Relaxed structures from a DFT study of a stack of amorphous Al2O3 between W(110) electrodes with 6.2 more O per nm²

They can include metastable forms and reference structures, such as a clean host or a free molecule. Learned potentials proposed many of the starting structures, and made any amorphous part.

A periodic cell (Al66O113W80), relaxed in r2SCAN:
259
Lattice="10.3903 0 0 -0.9665 10.9352 0 0.2203 -0.4904 27.9733" pbc="T T T"
W 0.661 0.264 -0.002
W 0.181 5.73 0.005
W 5.219 6.96 0.04
W 5.056 9.608 0.012
W 3.167 2.233 0.129
W 0.549 2.859 0.058
W 5.679 4.168 0.087
W 2.677 7.649 0.076
W 8.973 10.071 2.14
W 4.627 0.483 2.204
W 1.98 1.173 2.232
W 9.674 1.884 2.184
W 7.058 2.53 2.216
W 4.362 3.234 2.238
W 1.703 3.941 2.191
W 9.438 4.62 2.167
W 6.793 5.263 2.194
W 1.467 6.665 2.198
W 9.224 7.343 2.174
W 6.56 8.004 2.151
W 1.237 9.392 2.179
W 6.297 10.722 2.158
W 4.127 5.96 2.255
W 3.891 8.693 2.258
W 0.745 0.155 4.434
W 8.492 0.835 4.432
W 0.506 2.893 4.447
W 8.231 3.581 4.447
W 0.255 5.627 4.432
W 7.999 6.306 4.42
W 0.011 8.371 4.426
W 7.752 9.042 4.404
W 5.094 9.721 4.439
W 5.819 1.519 4.458
W 3.165 2.192 4.462
W 5.594 4.25 4.47
W 2.923 4.938 4.46
W 5.347 6.976 4.46
W 2.667 7.68 4.467
W 2.429 10.407 4.48
W 9.212 7.344 6.629
W 6.535 8.013 6.634
W 6.306 10.773 6.633
W 4.624 0.503 6.739
W 9.687 1.885 6.694
W 7.061 2.556 6.688
W 4.365 3.224 6.703
W 1.688 3.914 6.671
W 9.448 4.618 6.695
W 6.796 5.276 6.746
W 4.123 5.971 6.71
W 1.468 6.642 6.668
W 3.863 8.704 6.711
W 1.243 9.409 6.725
W 8.966 10.105 6.675
W 1.962 1.172 6.755
W 2.835 4.881 8.849
W -0.058 8.326 8.772
W 7.806 9.104 8.751
W 5.27 9.741 8.787
W 8.46 0.981 8.898
W 5.749 1.55 8.916
W 3.155 2.218 8.852
W 5.614 4.159 8.887
W 0.148 5.721 8.905
W 7.987 6.449 8.891
W 5.336 7.112 8.899
W 2.575 7.681 8.94
W 0.743 0.216 9.048
W 0.495 2.865 9.007
W 8.233 3.684 9.002
W 2.397 10.302 9.127
O 4.446 5.248 10.141
O 6.793 0.448 10.249
O 1.804 6.035 10.177
O 9.289 9.479 10.214
O 2.146 3.459 10.289
O 4.21 1.167 10.444
O 10.02 1.373 10.445
O -0.303 4.212 10.357
O 6.756 6.634 10.432
O 2.01 -0.17 10.594
O 7.049 3.85 10.569
O 2.687 8.887 10.854
Al 4.402 8.383 10.99
Al 1.094 4.357 11.636
Al 6.924 -0.024 11.92
Al 4.283 5.334 11.871
Al 1.247 9.578 11.93
Al 8.792 9.615 11.926
O 8.624 -0.034 12.199
Al 4.065 1.082 12.234
Al 6.866 6.879 12.218
O 4.933 6.964 12.183
O 8.27 8.003 12.213
O 5.315 9.311 12.218
Al 9.778 1.536 12.314
Al 7.236 3.954 12.409
O 0.795 2.752 12.511
O 5.382 4.197 12.531
O 0.739 7.942 12.473
O 2.718 5.257 12.617
O 7.992 5.562 12.642
O 8.325 2.538 12.712
O 0.339 5.548 12.727
Al 9.472 6.754 12.789
O 5.751 0.868 12.924
O -0.274 10.307 12.861
O 2.424 10.51 12.955
O 3.497 2.511 13.154
Al 1.784 6.692 13.189
Al 5.004 8.23 13.665
O 3.23 8.03 13.83
Al 1.847 2.524 13.88
Al 4.924 3.393 14.091
O 6.45 7.26 14.085
O 9.863 1.164 14.191
O 6.779 3.641 14.297
Al 8.376 2.115 14.497
O 9.309 7.324 14.52
Al 2.492 9.512 14.465
Al 0.696 -0.126 14.72
Al 5.748 0.35 14.674
O 5.369 9.576 14.829
O 2.031 1.088 14.882
O 1.555 6.516 15.036
O 0.883 9.238 15.04
O 4.853 1.914 15.217
O 1.463 3.67 15.214
O 4.113 4.505 15.318
Al 7.727 7.331 15.29
O 7.169 1.153 15.44
O 8.95 3.461 15.524
Al 2.431 5.091 15.562
Al 0.288 7.673 15.587
O 3.297 10.573 15.626
Al 7.499 4.412 15.719
Al 3.337 1.106 16.081
Al 0.066 3.551 16.399
O 7.918 5.96 16.363
O 7.369 8.667 16.408
O -0.779 10.529 16.43
Al 5.673 9.133 16.539
Al 6.121 2.035 16.699
O 6.276 3.775 16.762
Al 4.615 4.268 17.132
O 4.49 8.011 17.127
O 0.196 5.106 17.238
O 9.798 7.777 17.154
O 2.842 5.222 17.309
Al 8.771 9.272 17.344
O 0.117 2.279 17.478
O 4.363 2.317 17.495
O 2.408 0.717 17.568
Al 0.507 0.691 17.932
O 5.37 10.213 17.926
Al 9.106 6.113 17.953
O 7.114 1.711 18.085
Al 3.78 6.745 18.128
O 5.192 5.61 18.198
O 2.421 8.267 18.384
O 8.255 10.529 18.456
Al 1.458 5.251 18.623
Al 3.887 9.345 18.603
O 8.209 4.564 18.675
Al 3.532 1.324 18.761
Al 7.645 0.232 18.927
O 7.838 6.946 19.099
Al 7.703 2.958 19.223
Al 6.637 5.392 19.266
O 0.219 6.423 19.296
Al 1.003 8.062 19.439
O 4.182 -0.116 19.606
O 2.909 6.056 19.572
O -0.046 9.382 19.624
O 0.961 1.086 19.747
O 6.085 3.607 19.747
O 0.915 4.076 19.828
O 4.564 8.258 19.908
O 3.321 2.577 19.959
O 8.47 1.642 20.075
Al 1.573 2.583 20.41
O 6.179 10.526 20.597
Al 0.883 -0.325 20.836
Al 3.35 7.213 20.814
Al -0.184 5.222 20.868
Al 7.867 7.149 20.884
Al 4.836 3.183 20.96
O 6.482 6 20.994
O 1.784 7.993 21.086
Al 5.507 9.016 21.284
Al 4.019 0.062 21.44
O 9.011 4.094 21.425
Al 8.325 0.647 21.489
O 9.461 6.809 21.535
O 3.936 4.542 21.788
O 9.808 -0.289 21.866
O 2.27 0.174 21.92
O 4.839 1.601 21.868
O 7.171 8.472 21.872
O 1.146 5.563 22.036
O 4.005 9.649 22.13
O 1.659 2.762 22.173
O 6.169 3.745 22.341
O 4.39 7.154 22.252
Al 5.398 5.535 22.387
Al 0.718 7.319 22.384
Al 2.325 4.383 22.517
Al 7.921 3.49 22.559
O 7.602 1.715 22.685
Al 8.483 9.151 23.116
O -0.105 8.676 23.199
Al 5.891 2.029 23.283
Al 1.525 1.331 23.397
Al 3.632 8.424 23.508
O 2.168 7.25 23.725
O 5.916 5.845 24.067
O 0.015 2.15 24.208
O 7.581 10.425 24.157
O 5.706 0.497 24.253
O 3.087 1.644 24.273
O 8.038 3.815 24.312
O 2.572 4.537 24.253
O 8.142 7.791 24.35
O 5.291 8.645 24.366
O 2.546 9.666 24.395
O 0.943 -0.071 24.454
O 5.281 3.135 24.635
O -0.101 5.34 24.666
Al 0.79 9.256 24.751
Al 5.946 10.275 24.833
Al 4.069 0.309 24.911
Al 9.715 3.626 24.934
Al 1.584 6.03 24.927
Al 6.506 7.32 24.911
Al 3.541 3.24 24.994
Al 9.759 0.574 25.098
Al 6.498 4.476 25.214
Al 9.213 6.707 25.376
O 0.41 7.599 25.57
O 7.658 5.842 25.865
O 8.669 1.578 26.179
O 5.133 4.884 26.544
O 6.875 -0.348 26.605
O 2.765 3.018 26.558
O 2.179 5.752 26.603
O 6.339 7.926 26.638
O 1.043 9.684 26.63
O 8.78 10.198 26.552
O 4.263 0.502 26.654
O 10.191 3.603 26.677
W 0.239 7.863 27.748
W 8.358 2.937 27.84
W 8.637 0.361 27.872
W 3.218 4.477 27.938
W 8.214 5.779 27.902
W 8.111 8.434 27.925
W 5.949 1.013 27.959
W 2.653 9.776 27.962
